Relaxed point defects in PtGeS (Pca21)

Each is one defect in a periodic cell, named by the atoms that it adds and removes. Nearby atoms may have rearranged, and its site needn't be the most stable one. Unless it was free, the lattice is the bulk crystal's, which may come from another functional.

S in place of one Ge atom (Ge15Pt16S17, charge -1, atomic moments summing to 0.8 μB), relaxed in r2SCAN:
48
Lattice="-5.8959 -5.9359 5.868 5.8959 -5.9359 5.868 -5.8959 5.9359 5.868" pbc="T T T"
Ge -2.273 -0.756 2.281
Pt -0.02 -1.483 2.938
Pt -2.975 1.495 2.959
Ge -3.596 -5.159 5.187
Ge 2.297 -5.142 5.226
Ge -0.672 -0.756 5.192
Ge -3.609 0.795 5.221
Pt -5.848 -4.46 5.867
Pt 0.03 -4.453 5.864
Pt -2.926 -1.467 5.865
Pt -5.878 1.469 5.858
S -2.266 -3.755 6.493
S 3.641 -3.761 6.546
S -5.219 -2.173 6.528
S 0.671 -2.148 6.513
S -2.272 2.18 6.543
S -5.21 3.719 6.49
S -4.945 -5.411 7.896
Ge -2.278 -6.722 8.128
Ge 0.666 -5.155 8.137
Ge -5.244 0.793 8.139
Ge -2.309 -0.782 8.154
Pt -0.025 -7.414 8.813
Pt -2.952 -4.457 8.8
Pt -5.944 -1.453 8.812
Pt -0.046 -1.474 8.799
Pt -2.985 1.481 8.811
S -0.716 -3.772 9.429
S -6.588 2.214 9.447
S -3.617 -8.098 9.451
S 2.266 -8.094 9.452
S -6.66 -3.68 9.532
S -3.662 -2.164 9.461
Ge -0.664 -6.726 11.084
Ge -3.634 -5.148 11.065
Ge -6.559 -0.781 11.075
Ge -0.652 -0.795 11.075
Pt -2.93 -7.408 11.74
Pt -5.891 -4.438 11.732
Pt -8.809 -1.475 11.725
Pt -2.92 -1.467 11.744
S -2.276 -3.764 12.373
S -5.219 -2.161 12.391
Ge -2.303 -6.715 14.012
Ge -5.247 -5.151 13.998
Pt -2.981 -4.451 14.659
S -3.66 -8.101 15.323
S -6.578 -3.769 15.35

One Pt vacancy (Ge36Pt35S36, charge -4), relaxed in r2SCAN:
107
Lattice="0 -5.9359 11.7359 11.7919 0 -5.868 5.8959 11.8719 0" pbc="T T T"
S 12.494 3.786 -5.174
S 15.424 8.12 -5.222
Ge 12.5 0.807 -3.787
Ge 12.461 6.731 -3.606
Ge 15.439 11.12 -3.624
Pt 11.787 -1.447 -2.928
Pt 8.813 1.495 -2.943
Pt 11.781 4.483 -2.93
Pt 14.727 7.416 -2.934
Pt 11.752 10.406 -2.927
S 11.138 2.155 -2.304
S 8.16 3.788 -2.276
S 14.071 3.781 -2.275
S 11.118 8.101 -2.275
S 14.072 9.727 -2.29
Ge 5.189 -0.759 -0.667
Ge 11.122 -0.767 -0.689
Ge 8.17 0.786 -0.681
Ge 11.124 5.146 -0.664
Ge 5.217 5.161 -0.658
Ge 14.075 6.721 -0.665
Ge 2.04 0.773 -0.582
Ge 8.182 6.716 -0.649
Pt 8.859 -1.473 -0.001
Pt 5.913 1.491 0.008
Pt 11.813 1.488 0.007
Pt 2.959 4.478 0.019
Pt 8.864 4.454 0.014
Pt 14.77 4.46 0.01
Pt 5.924 7.415 0.012
Pt 11.811 7.407 0.009
Pt 8.858 10.402 0.01
S 15.412 8.099 0.644
S 3.619 2.164 0.665
S 9.517 2.159 0.652
S 6.573 3.79 0.66
S 12.475 3.789 0.666
S 9.535 8.059 0.673
S 6.567 9.71 0.662
S 12.454 9.731 0.651
Ge 3.6 -0.751 2.263
Ge 9.511 -0.783 2.269
Ge 6.561 0.793 2.268
Ge 12.459 0.774 2.271
Ge 3.625 5.156 2.278
Ge 9.524 5.16 2.276
Ge 15.427 5.169 2.289
Ge 6.562 6.73 2.283
Ge 12.473 6.722 2.276
Pt 5.868 -1.468 2.938
Pt 11.759 -1.486 2.938
Pt 8.829 1.48 2.934
Pt 14.72 1.487 2.942
Pt 5.897 4.46 2.942
Pt 11.781 4.463 2.95
Pt 14.726 7.434 2.932
Pt 2.935 1.498 2.962
Pt 8.827 7.408 2.951
S 11.079 -3.761 3.614
S 8.164 -2.153 3.59
S 2.272 -2.141 3.582
S 5.276 2.178 3.6
S 11.126 2.158 3.592
S 8.186 3.784 3.585
S 14.074 3.795 3.6
S 5.217 8.07 3.603
S 11.125 8.097 3.585
Ge 5.219 -0.769 5.202
Ge 11.151 -0.829 5.244
Ge 2.265 0.783 5.183
Ge 8.187 0.772 5.203
Ge 14.062 0.8 5.214
Ge 5.249 5.148 5.219
Ge 11.138 5.161 5.224
Ge 17.113 5.36 5.209
Ge 8.183 6.735 5.231
Ge 14.133 6.76 5.242
Pt 5.925 -4.443 5.861
Pt 2.959 -1.472 5.865
Pt 8.853 -1.485 5.886
Pt 5.93 1.489 5.864
Pt 11.793 1.486 5.872
Pt 8.873 4.465 5.875
Pt 14.806 4.484 5.856
Pt 5.914 7.409 5.89
S 3.64 -3.745 6.5
S 9.537 -3.737 6.549
S 0.664 -2.152 6.521
S 6.557 -2.141 6.523
S 3.621 2.16 6.522
S 9.511 2.157 6.527
S 6.602 3.767 6.498
S 12.441 3.778 6.546
Ge 6.557 -5.145 8.128
Ge 3.598 -0.784 8.144
Ge 9.513 -0.78 8.146
Ge 6.553 0.791 8.142
Ge 9.479 5.184 8.163
Ge 6.526 6.743 8.199
Pt 5.867 -1.475 8.813
Pt 8.822 1.482 8.816
Pt 5.863 4.448 8.829
Pt 2.899 -4.457 8.863
S 5.207 -3.784 9.465
S 2.257 -2.158 9.47
S 5.227 2.169 9.466
S 8.157 3.781 9.473
